Relaxed structures from a DFT study of W at the Σ11 (113)[1-10] symmetric tilt grain boundary in bcc Mo

They can include metastable forms and reference structures, such as a clean host or a free molecule. Learned potentials proposed many of the starting structures, and made any amorphous part.

A periodic cell (Mo168), relaxed in r2SCAN with the first 24 atoms held:
168
Lattice="6.6838 7.3892 0 -6.6838 7.3892 0 0 0 27.1508" pbc="T T T"
Mo -1.114 4.393 0.204
Mo 3.342 4.393 0.204
Mo -5.57 7.175 0.159
Mo -1.114 7.175 0.159
Mo 3.342 7.175 0.159
Mo 1.114 11.782 0.204
Mo -1.114 1.754 0.411
Mo -3.342 9.143 0.411
Mo 1.114 9.143 0.411
Mo -3.342 6.43 1.465
Mo 1.114 6.43 1.465
Mo 5.57 6.43 1.465
Mo -3.342 3.718 1.669
Mo 1.114 3.717 1.669
Mo -1.114 11.107 1.669
Mo -5.57 8.432 25.178
Mo -1.114 8.432 25.178
Mo 3.342 8.432 25.178
Mo 1.114 3.627 25.896
Mo -1.114 11.016 25.896
Mo 3.342 11.016 25.896
Mo -3.342 6.364 26.037
Mo 1.114 6.364 26.037
Mo 5.57 6.364 26.037
Mo -5.57 8.514 2.289
Mo -1.114 8.514 2.289
Mo 3.342 8.514 2.289
Mo -1.115 5.714 2.754
Mo 3.341 5.714 2.754
Mo 1.113 13.103 2.754
Mo -1.115 3.069 3.088
Mo -3.343 10.459 3.088
Mo 1.113 10.459 3.088
Mo -3.342 7.785 3.662
Mo 1.114 7.785 3.662
Mo 5.57 7.785 3.662
Mo -3.342 5.039 4.148
Mo 1.114 5.039 4.148
Mo -1.114 12.429 4.148
Mo 1.115 2.398 4.574
Mo -1.113 9.788 4.574
Mo 3.343 9.788 4.574
Mo -5.569 7.08 5.077
Mo -1.113 7.08 5.076
Mo 3.343 7.08 5.076
Mo -1.114 4.393 5.55
Mo 3.342 4.393 5.55
Mo 1.114 11.783 5.55
Mo -1.113 1.723 6.004
Mo -3.341 9.113 6.004
Mo 1.115 9.113 6.004
Mo -3.34 6.415 6.49
Mo 1.116 6.415 6.49
Mo 5.572 6.415 6.49
Mo -3.34 3.724 6.97
Mo 1.115 3.724 6.97
Mo -1.113 11.114 6.97
Mo -5.569 8.424 7.45
Mo -1.113 8.424 7.45
Mo 3.343 8.424 7.45
Mo -1.112 5.726 7.935
Mo 3.344 5.726 7.935
Mo 1.116 13.115 7.936
Mo -1.111 3.056 8.391
Mo -3.339 10.445 8.391
Mo 1.117 10.445 8.391
Mo -3.34 7.761 8.86
Mo 1.116 7.761 8.86
Mo 5.572 7.761 8.86
Mo -3.34 5.048 9.364
Mo 1.116 5.048 9.365
Mo -1.112 12.438 9.364
Mo 1.117 2.412 9.794
Mo -1.111 9.801 9.794
Mo 3.345 9.801 9.794
Mo -5.567 7.053 10.273
Mo -1.111 7.053 10.273
Mo 3.344 7.053 10.273
Mo -1.11 4.381 10.86
Mo 3.345 4.381 10.86
Mo 1.118 11.77 10.86
Mo -1.111 1.734 11.188
Mo -3.339 9.123 11.188
Mo 1.117 9.124 11.188
Mo -3.339 6.32 11.635
Mo 1.117 6.32 11.635
Mo 5.573 6.32 11.635
Mo -3.339 3.733 12.279
Mo 1.117 3.733 12.28
Mo -1.111 11.122 12.279
Mo -5.566 8.406 12.47
Mo -1.11 8.406 12.47
Mo 3.346 8.405 12.47
Mo -1.112 5.653 13.609
Mo 3.343 5.653 13.609
Mo 1.116 13.043 13.604
Mo -1.111 3.016 13.741
Mo -3.339 10.405 13.741
Mo 1.117 10.406 13.741
Mo -3.336 7.622 13.767
Mo 1.119 7.622 13.766
Mo 5.574 7.622 13.767
Mo -5.565 8.402 15.052
Mo -1.109 8.403 15.052
Mo 3.347 8.403 15.052
Mo -3.339 3.744 15.199
Mo 1.117 3.743 15.199
Mo -1.111 11.133 15.199
Mo -3.339 6.32 15.895
Mo 1.117 6.32 15.894
Mo 5.573 6.32 15.895
Mo -1.111 1.736 16.324
Mo -3.339 9.125 16.324
Mo 1.117 9.125 16.324
Mo -1.111 4.378 16.625
Mo 3.345 4.378 16.625
Mo 1.117 11.768 16.625
Mo -5.567 7.04 17.245
Mo -1.111 7.04 17.245
Mo 3.345 7.04 17.245
Mo 1.118 2.405 17.711
Mo -1.11 9.795 17.711
Mo 3.346 9.795 17.711
Mo -3.34 5.031 18.148
Mo 1.116 5.031 18.148
Mo -1.112 12.42 18.148
Mo -3.339 7.743 18.661
Mo 1.116 7.743 18.661
Mo 5.572 7.743 18.661
Mo -1.111 3.028 19.124
Mo -3.339 10.418 19.124
Mo 1.117 10.418 19.124
Mo -1.112 5.689 19.57
Mo 3.343 5.689 19.57
Mo 1.116 13.079 19.57
Mo -5.568 8.387 20.059
Mo -1.112 8.387 20.059
Mo 3.344 8.387 20.059
Mo 1.116 3.683 20.544
Mo -1.112 11.073 20.544
Mo 3.344 11.073 20.544
Mo -3.34 6.366 21.025
Mo 1.115 6.366 21.025
Mo 5.571 6.366 21.025
Mo -1.112 1.676 21.515
Mo -3.34 9.066 21.515
Mo 1.116 9.066 21.515
Mo -1.113 4.338 21.964
Mo 3.343 4.337 21.964
Mo 1.115 11.727 21.964
Mo -5.569 7.01 22.422
Mo -1.113 7.01 22.422
Mo 3.343 7.01 22.422
Mo 1.115 2.336 22.937
Mo -1.112 9.725 22.937
Mo 3.343 9.725 22.937
Mo -3.342 4.959 23.382
Mo 1.113 4.959 23.382
Mo -1.114 12.348 23.382
Mo -3.342 7.714 23.833
Mo 1.114 7.714 23.833
Mo 5.57 7.714 23.833
Mo -1.114 2.99 24.47
Mo -3.342 10.38 24.47
Mo 1.114 10.38 24.47
Mo -1.113 5.633 24.765
Mo 3.343 5.632 24.765
Mo 1.115 13.022 24.765

A periodic cell (Mo167W), relaxed in r2SCAN with the first 24 atoms held:
168
Lattice="6.6838 7.3892 0 -6.6838 7.3892 0 0 0 27.1508" pbc="T T T"
Mo -1.114 4.393 0.204
Mo 3.342 4.393 0.204
Mo -5.57 7.175 0.159
Mo -1.114 7.175 0.159
Mo 3.342 7.175 0.159
Mo 1.114 11.782 0.204
Mo -1.114 1.754 0.411
Mo -3.342 9.143 0.411
Mo 1.114 9.143 0.411
Mo -3.342 6.43 1.465
Mo 1.114 6.43 1.465
Mo 5.57 6.43 1.465
Mo -3.342 3.718 1.669
Mo 1.114 3.717 1.669
Mo -1.114 11.107 1.669
Mo -5.57 8.432 25.178
Mo -1.114 8.432 25.178
Mo 3.342 8.432 25.178
Mo 1.114 3.627 25.896
Mo -1.114 11.016 25.896
Mo 3.342 11.016 25.896
Mo -3.342 6.364 26.037
Mo 1.114 6.364 26.037
Mo 5.57 6.364 26.037
Mo -5.57 8.521 2.287
Mo -1.114 8.521 2.287
Mo 3.342 8.521 2.287
Mo -1.115 5.723 2.753
Mo 3.341 5.723 2.753
Mo 1.113 13.112 2.753
Mo -1.115 3.081 3.089
Mo -3.343 10.47 3.089
Mo 1.113 10.47 3.089
Mo -3.342 7.8 3.659
Mo 1.114 7.8 3.659
Mo 5.57 7.8 3.659
Mo -3.343 5.055 4.149
Mo 1.113 5.056 4.149
Mo -1.115 12.445 4.149
Mo 1.115 2.417 4.575
Mo -1.113 9.806 4.575
Mo 3.343 9.806 4.574
Mo -5.57 7.101 5.077
Mo -1.114 7.101 5.077
Mo 3.342 7.101 5.077
Mo -1.114 4.416 5.553
Mo 3.342 4.416 5.552
Mo 1.114 11.805 5.553
Mo -1.114 1.75 6
Mo -3.342 9.139 6
Mo 1.114 9.139 6
Mo -3.341 6.444 6.487
Mo 1.115 6.444 6.487
Mo 5.571 6.444 6.487
Mo -3.341 3.753 6.973
Mo 1.115 3.753 6.972
Mo -1.113 11.142 6.972
Mo -5.569 8.459 7.449
Mo -1.113 8.459 7.449
Mo 3.343 8.459 7.449
Mo -1.113 5.758 7.937
Mo 3.343 5.757 7.937
Mo 1.115 13.147 7.937
Mo -1.111 3.092 8.393
Mo -3.34 10.482 8.393
Mo 1.116 10.481 8.393
Mo -3.34 7.806 8.85
Mo 1.115 7.806 8.85
Mo 5.571 7.806 8.85
Mo -3.341 5.087 9.362
Mo 1.115 5.088 9.362
Mo -1.113 12.477 9.362
Mo 1.116 2.463 9.807
Mo -1.111 9.853 9.807
Mo 3.344 9.852 9.807
Mo -5.568 7.095 10.253
Mo -1.112 7.095 10.253
Mo 3.344 7.095 10.253
Mo -1.111 4.426 10.894
Mo 3.345 4.426 10.896
Mo 1.117 11.816 10.894
Mo -1.111 1.781 11.19
Mo -3.339 9.171 11.188
Mo 1.117 9.171 11.19
Mo -3.339 6.361 11.603
Mo 1.116 6.361 11.601
Mo 5.573 6.36 11.601
Mo -3.34 3.782 12.322
Mo 1.115 3.781 12.322
Mo -1.11 11.171 12.322
Mo -5.566 8.43 12.456
Mo -1.113 8.43 12.456
Mo 3.345 8.429 12.458
Mo -3.338 7.627 13.734
Mo 1.12 7.624 13.731
Mo 5.574 7.623 13.731
Mo -1.113 3.016 13.778
Mo -3.34 10.404 13.783
Mo 1.116 10.405 13.777
Mo -1.11 5.653 13.987
Mo 3.344 5.657 13.998
Mo 1.113 13.042 13.989
Mo -5.573 8.366 15.037
Mo -1.102 8.366 15.037
Mo 3.346 8.368 15.04
Mo 1.117 3.687 15.244
Mo -1.112 11.076 15.244
Mo 3.345 11.079 15.242
Mo -3.339 6.279 15.861
Mo 1.117 6.275 15.86
Mo 5.572 6.274 15.86
Mo -1.113 1.684 16.329
W -3.339 9.071 16.326
Mo 1.119 9.073 16.329
Mo -1.111 4.326 16.665
Mo 3.345 4.33 16.669
Mo 1.117 11.715 16.665
Mo -5.567 6.997 17.233
Mo -1.112 6.998 17.234
Mo 3.344 6.998 17.235
Mo 1.117 2.35 17.726
Mo -1.11 9.74 17.726
Mo 3.345 9.74 17.725
Mo -3.341 4.989 18.149
Mo 1.114 4.992 18.151
Mo -1.111 12.381 18.151
Mo -3.34 7.693 18.655
Mo 1.116 7.695 18.653
Mo 5.572 7.695 18.653
Mo -1.113 2.99 19.129
Mo -3.34 10.379 19.127
Mo 1.117 10.38 19.129
Mo -1.113 5.656 19.576
Mo 3.343 5.656 19.576
Mo 1.115 13.045 19.576
Mo -5.569 8.351 20.064
Mo -1.112 8.351 20.064
Mo 3.343 8.35 20.063
Mo 1.115 3.653 20.549
Mo -1.112 11.042 20.549
Mo 3.343 11.043 20.549
Mo -3.341 6.335 21.026
Mo 1.115 6.336 21.025
Mo 5.571 6.336 21.025
Mo -1.112 1.648 21.513
Mo -3.34 9.038 21.514
Mo 1.116 9.037 21.514
Mo -1.113 4.314 21.969
Mo 3.342 4.314 21.968
Mo 1.114 11.703 21.969
Mo -5.569 6.988 22.426
Mo -1.113 6.988 22.426
Mo 3.343 6.989 22.427
Mo 1.115 2.318 22.939
Mo -1.113 9.708 22.939
Mo 3.343 9.707 22.938
Mo -3.343 4.943 23.385
Mo 1.113 4.943 23.384
Mo -1.115 12.332 23.384
Mo -3.342 7.699 23.831
Mo 1.114 7.699 23.831
Mo 5.57 7.699 23.831
Mo -1.114 2.978 24.471
Mo -3.342 10.368 24.471
Mo 1.113 10.367 24.471
Mo -1.113 5.624 24.766
Mo 3.343 5.624 24.766
Mo 1.115 13.014 24.766

A periodic cell (Mo167W), relaxed in r2SCAN with the first 24 atoms held:
168
Lattice="6.6838 7.3892 0 -6.6838 7.3892 0 0 0 27.1508" pbc="T T T"
Mo -1.114 4.393 0.204
Mo 3.342 4.393 0.204
Mo -5.57 7.175 0.159
Mo -1.114 7.175 0.159
Mo 3.342 7.175 0.159
Mo 1.114 11.782 0.204
Mo -1.114 1.754 0.411
Mo -3.342 9.143 0.411
Mo 1.114 9.143 0.411
Mo -3.342 6.43 1.465
Mo 1.114 6.43 1.465
Mo 5.57 6.43 1.465
Mo -3.342 3.718 1.669
Mo 1.114 3.717 1.669
Mo -1.114 11.107 1.669
Mo -5.57 8.432 25.178
Mo -1.114 8.432 25.178
Mo 3.342 8.432 25.178
Mo 1.114 3.627 25.896
Mo -1.114 11.016 25.896
Mo 3.342 11.016 25.896
Mo -3.342 6.364 26.037
Mo 1.114 6.364 26.037
Mo 5.57 6.364 26.037
Mo -5.57 8.521 2.286
Mo -1.114 8.521 2.286
Mo 3.342 8.521 2.286
Mo -1.115 5.723 2.753
Mo 3.341 5.723 2.753
Mo 1.113 13.112 2.753
Mo -1.115 3.081 3.089
Mo -3.343 10.47 3.089
Mo 1.113 10.47 3.089
Mo -3.342 7.8 3.658
Mo 1.114 7.8 3.659
Mo 5.57 7.8 3.659
Mo -3.343 5.055 4.148
Mo 1.113 5.055 4.149
Mo -1.115 12.445 4.149
Mo 1.115 2.417 4.574
Mo -1.113 9.806 4.574
Mo 3.343 9.806 4.574
Mo -5.569 7.1 5.076
Mo -1.113 7.101 5.076
Mo 3.343 7.1 5.077
Mo -1.113 4.416 5.552
Mo 3.342 4.416 5.552
Mo 1.114 11.805 5.552
Mo -1.113 1.749 5.999
Mo -3.341 9.139 5.999
Mo 1.115 9.139 5.999
Mo -3.34 6.444 6.485
Mo 1.116 6.444 6.486
Mo 5.572 6.444 6.486
Mo -3.34 3.752 6.971
Mo 1.116 3.752 6.971
Mo -1.113 11.142 6.971
Mo -5.568 8.458 7.448
Mo -1.113 8.458 7.448
Mo 3.344 8.457 7.449
Mo -1.112 5.757 7.935
Mo 3.344 5.757 7.936
Mo 1.116 13.146 7.935
Mo -1.11 3.09 8.392
Mo -3.339 10.481 8.393
Mo 1.116 10.48 8.392
Mo -3.339 7.805 8.848
Mo 1.116 7.805 8.85
Mo 5.572 7.805 8.849
Mo -3.34 5.084 9.355
Mo 1.116 5.087 9.362
Mo -1.112 12.476 9.362
Mo 1.117 2.463 9.805
Mo 3.345 9.85 9.805
Mo -1.111 9.852 9.805
Mo -5.567 7.094 10.251
Mo -1.111 7.094 10.251
Mo 3.345 7.094 10.254
Mo -1.111 4.426 10.891
Mo 3.346 4.428 10.894
Mo 1.119 11.815 10.891
Mo -1.11 1.78 11.19
Mo -3.338 9.17 11.19
Mo 1.117 9.17 11.19
Mo -3.338 6.352 11.592
Mo 1.116 6.362 11.602
Mo 5.575 6.361 11.602
Mo -3.338 3.775 12.318
Mo 1.117 3.783 12.32
Mo -1.109 11.172 12.32
Mo -5.566 8.431 12.456
Mo -1.11 8.431 12.456
Mo 3.346 8.429 12.459
W -3.336 7.636 13.738
Mo 1.118 7.622 13.735
Mo 5.576 7.621 13.735
Mo -1.112 3.017 13.776
Mo -3.339 10.405 13.778
Mo 1.118 10.407 13.776
Mo -1.129 5.663 13.967
Mo 3.344 5.656 13.975
Mo 1.133 13.053 13.97
Mo -5.567 8.377 15.045
Mo -1.106 8.378 15.045
Mo 3.347 8.374 15.039
Mo -3.338 3.692 15.242
Mo 1.115 3.7 15.24
Mo -1.108 11.089 15.24
Mo -3.338 6.277 15.878
Mo 1.116 6.282 15.865
Mo 5.575 6.282 15.865
Mo -1.11 1.69 16.329
Mo -3.338 9.081 16.33
Mo 1.118 9.079 16.329
Mo -1.111 4.332 16.664
Mo 3.346 4.334 16.663
Mo 1.118 11.721 16.664
Mo -5.567 7.002 17.238
Mo -1.11 7.002 17.238
Mo 3.345 7.001 17.234
Mo 1.118 2.358 17.727
Mo -1.109 9.748 17.727
Mo 3.346 9.745 17.725
Mo -3.34 4.992 18.156
Mo 1.116 4.995 18.15
Mo -1.112 12.384 18.15
Mo -3.339 7.701 18.657
Mo 1.117 7.701 18.655
Mo 5.572 7.701 18.654
Mo -1.111 2.994 19.129
Mo -3.339 10.385 19.129
Mo 1.116 10.384 19.129
Mo -1.112 5.66 19.577
Mo 3.344 5.66 19.576
Mo 1.116 13.049 19.577
Mo -5.568 8.355 20.064
Mo -1.112 8.355 20.064
Mo 3.344 8.354 20.063
Mo 1.116 3.657 20.55
Mo -1.112 11.046 20.55
Mo 3.344 11.046 20.55
Mo -3.341 6.34 21.026
Mo 1.115 6.34 21.026
Mo 5.571 6.34 21.026
Mo -1.112 1.651 21.515
Mo -3.34 9.041 21.515
Mo 1.116 9.041 21.515
Mo -1.113 4.317 21.969
Mo 3.343 4.317 21.969
Mo 1.115 11.706 21.969
Mo -5.569 6.991 22.427
Mo -1.113 6.991 22.427
Mo 3.343 6.991 22.426
Mo 1.115 2.321 22.939
Mo -1.113 9.71 22.939
Mo 3.343 9.709 22.939
Mo -3.342 4.945 23.386
Mo 1.114 4.945 23.385
Mo -1.115 12.335 23.385
Mo -3.342 7.701 23.832
Mo 1.114 7.701 23.831
Mo 5.57 7.701 23.832
Mo -1.114 2.98 24.472
Mo -3.342 10.369 24.472
Mo 1.113 10.369 24.472
Mo -1.113 5.625 24.767
Mo 3.343 5.626 24.766
Mo 1.115 13.015 24.767

A periodic cell (Mo167W), relaxed in r2SCAN with the first 24 atoms held:
168
Lattice="6.6838 7.3892 0 -6.6838 7.3892 0 0 0 27.1508" pbc="T T T"
Mo -1.114 4.393 0.204
Mo 3.342 4.393 0.204
Mo -5.57 7.175 0.159
Mo -1.114 7.175 0.159
Mo 3.342 7.175 0.159
Mo 1.114 11.782 0.204
Mo -1.114 1.754 0.411
Mo -3.342 9.143 0.411
Mo 1.114 9.143 0.411
Mo -3.342 6.43 1.465
Mo 1.114 6.43 1.465
Mo 5.57 6.43 1.465
Mo -3.342 3.718 1.669
Mo 1.114 3.717 1.669
Mo -1.114 11.107 1.669
Mo -5.57 8.432 25.178
Mo -1.114 8.432 25.178
Mo 3.342 8.432 25.178
Mo 1.114 3.627 25.896
Mo -1.114 11.016 25.896
Mo 3.342 11.016 25.896
Mo -3.342 6.364 26.037
Mo 1.114 6.364 26.037
Mo 5.57 6.364 26.037
Mo -5.57 8.521 2.287
Mo -1.114 8.521 2.287
Mo 3.342 8.521 2.287
Mo -1.115 5.723 2.754
Mo 3.341 5.723 2.754
Mo 1.113 13.112 2.754
Mo -1.115 3.081 3.09
Mo -3.343 10.47 3.09
Mo 1.113 10.47 3.09
Mo -3.342 7.799 3.66
Mo 1.114 7.799 3.66
Mo 5.57 7.799 3.66
Mo 1.113 5.055 4.15
Mo -1.115 12.444 4.15
Mo -3.343 5.055 4.15
Mo 1.114 2.416 4.575
Mo -1.113 9.805 4.575
Mo 3.342 9.805 4.575
Mo -5.57 7.099 5.078
Mo -1.114 7.1 5.078
Mo 3.342 7.099 5.078
Mo -1.114 4.415 5.554
Mo 3.341 4.415 5.553
Mo 1.114 11.804 5.553
Mo -1.114 1.748 6.001
Mo -3.342 9.138 6.001
Mo 1.114 9.138 6.001
Mo -3.341 6.443 6.488
Mo 1.115 6.443 6.488
Mo 5.571 6.443 6.488
Mo -3.341 3.751 6.974
Mo 1.114 3.751 6.974
Mo -1.114 11.141 6.973
Mo -5.569 8.457 7.45
Mo -1.113 8.457 7.451
Mo 3.342 8.457 7.45
Mo -1.113 5.756 7.938
Mo 3.342 5.756 7.938
Mo 1.115 13.145 7.938
Mo -1.112 3.09 8.395
Mo -3.34 10.48 8.395
Mo 1.116 10.48 8.395
Mo -3.341 7.804 8.852
Mo 1.115 7.804 8.852
Mo 5.571 7.804 8.851
Mo -3.341 5.085 9.363
Mo 1.114 5.085 9.363
Mo -1.113 12.474 9.363
Mo 1.115 2.461 9.809
Mo -1.112 9.851 9.809
Mo 3.344 9.85 9.809
Mo -5.568 7.093 10.255
Mo -1.113 7.094 10.255
Mo 3.343 7.093 10.255
Mo -1.112 4.425 10.899
Mo 3.343 4.426 10.896
Mo 1.118 11.815 10.896
Mo -1.112 1.778 11.191
Mo -3.341 9.17 11.192
Mo 1.118 9.17 11.192
Mo -3.334 6.357 11.607
Mo 1.11 6.357 11.606
Mo 5.572 6.357 11.601
Mo -3.337 3.78 12.325
Mo 1.112 3.78 12.325
Mo -1.112 11.168 12.322
Mo -5.568 8.426 12.46
Mo -1.112 8.428 12.459
Mo 3.344 8.426 12.46
Mo -3.335 7.619 13.733
Mo 1.115 7.619 13.733
Mo 5.574 7.614 13.734
Mo -1.113 3.005 13.777
Mo -3.343 10.404 13.777
Mo 1.117 10.404 13.777
W -1.113 5.66 13.99
Mo 3.346 5.653 13.99
Mo 1.112 13.042 13.99
Mo -5.566 8.367 15.039
Mo -1.11 8.368 15.04
Mo 3.346 8.366 15.039
Mo -3.336 3.69 15.239
Mo 1.112 3.691 15.239
Mo -1.112 11.077 15.242
Mo -3.335 6.273 15.857
Mo 1.111 6.273 15.858
Mo 5.572 6.273 15.863
Mo -1.112 1.681 16.328
Mo -3.341 9.074 16.328
Mo 1.118 9.074 16.327
Mo -1.112 4.325 16.662
Mo 3.343 4.325 16.664
Mo 1.118 11.714 16.664
Mo -5.568 6.995 17.233
Mo -1.112 6.995 17.232
Mo 3.344 6.995 17.233
Mo 1.117 2.349 17.724
Mo -1.111 9.74 17.724
Mo 3.345 9.739 17.724
Mo -3.341 4.988 18.15
Mo 1.114 4.988 18.15
Mo -1.113 12.377 18.15
Mo -3.341 7.694 18.651
Mo 1.116 7.694 18.651
Mo 5.571 7.694 18.652
Mo -1.112 2.989 19.127
Mo -3.34 10.378 19.128
Mo 1.116 10.378 19.128
Mo -1.113 5.655 19.575
Mo 3.343 5.655 19.575
Mo 1.115 13.044 19.575
Mo -1.113 8.35 20.061
Mo -5.569 8.35 20.062
Mo 3.342 8.35 20.062
Mo 1.115 3.652 20.548
Mo -1.113 11.041 20.549
Mo 3.343 11.041 20.548
Mo -3.342 6.335 21.024
Mo 1.114 6.335 21.024
Mo 5.57 6.335 21.024
Mo -1.113 1.647 21.513
Mo -3.341 9.036 21.512
Mo 1.115 9.037 21.512
Mo -1.114 4.314 21.968
Mo 3.342 4.313 21.968
Mo 1.114 11.702 21.968
Mo -5.569 6.988 22.426
Mo -1.113 6.988 22.425
Mo 3.343 6.988 22.426
Mo 1.115 2.318 22.938
Mo -1.113 9.707 22.938
Mo 3.343 9.707 22.938
Mo -3.343 4.943 23.384
Mo 1.113 4.943 23.384
Mo -1.115 12.332 23.384
Mo -3.342 7.699 23.831
Mo 1.114 7.699 23.831
Mo 5.57 7.699 23.831
Mo -1.114 2.978 24.471
Mo -3.342 10.367 24.471
Mo 1.113 10.367 24.471
Mo -1.113 5.624 24.766
Mo 3.343 5.624 24.766
Mo 1.115 13.014 24.766

A periodic cell (Mo167W), relaxed in r2SCAN with the first 24 atoms held:
168
Lattice="6.6838 7.3892 0 -6.6838 7.3892 0 0 0 27.1508" pbc="T T T"
Mo -1.114 4.393 0.204
Mo 3.342 4.393 0.204
Mo -5.57 7.175 0.159
Mo -1.114 7.175 0.159
Mo 3.342 7.175 0.159
Mo 1.114 11.782 0.204
Mo -1.114 1.754 0.411
Mo -3.342 9.143 0.411
Mo 1.114 9.143 0.411
Mo -3.342 6.43 1.465
Mo 1.114 6.43 1.465
Mo 5.57 6.43 1.465
Mo -3.342 3.718 1.669
Mo 1.114 3.717 1.669
Mo -1.114 11.107 1.669
Mo -5.57 8.432 25.178
Mo -1.114 8.432 25.178
Mo 3.342 8.432 25.178
Mo 1.114 3.627 25.896
Mo -1.114 11.016 25.896
Mo 3.342 11.016 25.896
Mo -3.342 6.364 26.037
Mo 1.114 6.364 26.037
Mo 5.57 6.364 26.037
Mo -5.57 8.521 2.287
Mo -1.114 8.521 2.287
Mo 3.342 8.521 2.287
Mo -1.115 5.723 2.754
Mo 3.341 5.723 2.754
Mo 1.113 13.113 2.753
Mo -1.115 3.082 3.089
Mo -3.343 10.471 3.089
Mo 1.113 10.471 3.089
Mo -3.342 7.801 3.659
Mo 1.114 7.801 3.659
Mo 5.57 7.801 3.659
Mo -3.343 5.056 4.149
Mo 1.113 5.056 4.15
Mo -1.115 12.445 4.149
Mo 1.115 2.418 4.575
Mo -1.113 9.807 4.575
Mo 3.343 9.807 4.575
Mo -5.57 7.101 5.077
Mo -1.114 7.101 5.078
Mo 3.342 7.101 5.077
Mo -1.114 4.417 5.553
Mo 3.342 4.417 5.553
Mo 1.114 11.806 5.553
Mo -1.114 1.751 6
Mo -3.342 9.14 6
Mo 1.114 9.14 6
Mo -3.34 6.446 6.488
Mo 1.116 6.445 6.488
Mo 5.571 6.446 6.488
Mo -3.341 3.754 6.973
Mo 1.115 3.754 6.973
Mo -1.113 11.143 6.973
Mo -5.569 8.46 7.449
Mo -1.112 8.46 7.45
Mo 3.343 8.46 7.45
Mo -1.112 5.759 7.938
Mo 3.343 5.759 7.938
Mo 1.115 13.148 7.937
Mo -1.112 3.093 8.393
Mo -3.339 10.482 8.393
Mo 1.117 10.482 8.393
Mo -3.34 7.806 8.851
Mo 1.116 7.807 8.851
Mo 5.571 7.806 8.851
Mo -3.341 5.089 9.362
Mo 1.115 5.088 9.365
Mo -1.112 12.478 9.362
Mo 1.117 2.462 9.808
Mo -1.111 9.853 9.808
Mo 3.344 9.853 9.808
Mo -5.568 7.096 10.254
Mo -1.112 7.098 10.256
Mo 3.345 7.098 10.256
Mo -1.11 4.427 10.893
Mo 3.345 4.427 10.893
Mo 1.117 11.819 10.895
Mo -1.11 1.783 11.192
Mo -3.34 9.172 11.192
Mo 1.117 9.174 11.19
Mo -3.337 6.361 11.603
Mo 1.117 6.368 11.607
Mo 5.571 6.361 11.603
Mo -3.34 3.784 12.323
W 1.117 3.775 12.322
Mo -1.11 11.173 12.322
Mo -5.567 8.424 12.461
Mo -1.11 8.434 12.461
Mo 3.345 8.435 12.461
Mo -3.334 7.622 13.735
Mo 1.119 7.632 13.737
Mo 5.571 7.622 13.736
Mo -1.107 3.015 13.774
Mo -3.344 10.404 13.774
Mo 1.116 10.408 13.779
Mo -1.102 5.653 13.968
Mo 3.334 5.652 13.969
Mo 1.116 13.046 13.988
Mo -5.565 8.367 15.042
Mo -1.11 8.37 15.042
Mo 3.348 8.37 15.042
Mo -3.339 3.692 15.241
Mo 1.117 3.691 15.241
Mo -1.111 11.081 15.241
Mo -3.338 6.275 15.862
Mo 1.117 6.277 15.861
Mo 5.571 6.275 15.862
Mo -1.11 1.684 16.33
Mo -3.339 9.074 16.33
Mo 1.117 9.076 16.33
Mo -1.111 4.326 16.663
Mo 3.345 4.326 16.663
Mo 1.117 11.716 16.664
Mo -5.567 6.997 17.234
Mo -1.11 6.997 17.234
Mo 3.344 6.997 17.234
Mo 1.118 2.352 17.725
Mo -1.11 9.741 17.725
Mo 3.346 9.741 17.725
Mo 1.115 4.99 18.15
Mo -3.34 4.991 18.15
Mo -1.113 12.38 18.15
Mo -3.339 7.696 18.653
Mo 1.116 7.696 18.653
Mo 5.572 7.696 18.653
Mo -1.111 2.991 19.129
Mo -3.339 10.38 19.129
Mo 1.116 10.38 19.129
Mo -1.112 5.656 19.575
Mo 3.344 5.656 19.575
Mo 1.116 13.046 19.576
Mo -5.568 8.352 20.062
Mo -1.113 8.352 20.063
Mo 3.343 8.351 20.063
Mo 1.116 3.654 20.549
Mo -1.112 11.043 20.549
Mo 3.344 11.043 20.549
Mo -3.341 6.337 21.025
Mo 1.115 6.337 21.025
Mo 5.571 6.337 21.025
Mo -1.112 1.649 21.513
Mo -3.34 9.038 21.513
Mo 1.116 9.038 21.513
Mo -1.113 4.315 21.969
Mo 3.342 4.314 21.969
Mo 1.114 11.704 21.969
Mo -5.569 6.989 22.426
Mo -1.113 6.989 22.426
Mo 3.343 6.989 22.426
Mo 1.115 2.318 22.938
Mo -1.113 9.708 22.938
Mo 3.343 9.708 22.938
Mo -3.343 4.944 23.384
Mo 1.113 4.944 23.384
Mo -1.114 12.333 23.384
Mo -3.342 7.7 23.831
Mo 1.114 7.699 23.831
Mo 5.57 7.7 23.831
Mo -1.114 2.979 24.471
Mo -3.342 10.368 24.471
Mo 1.114 10.368 24.471
Mo -1.113 5.625 24.766
Mo 3.343 5.625 24.766
Mo 1.115 13.014 24.766
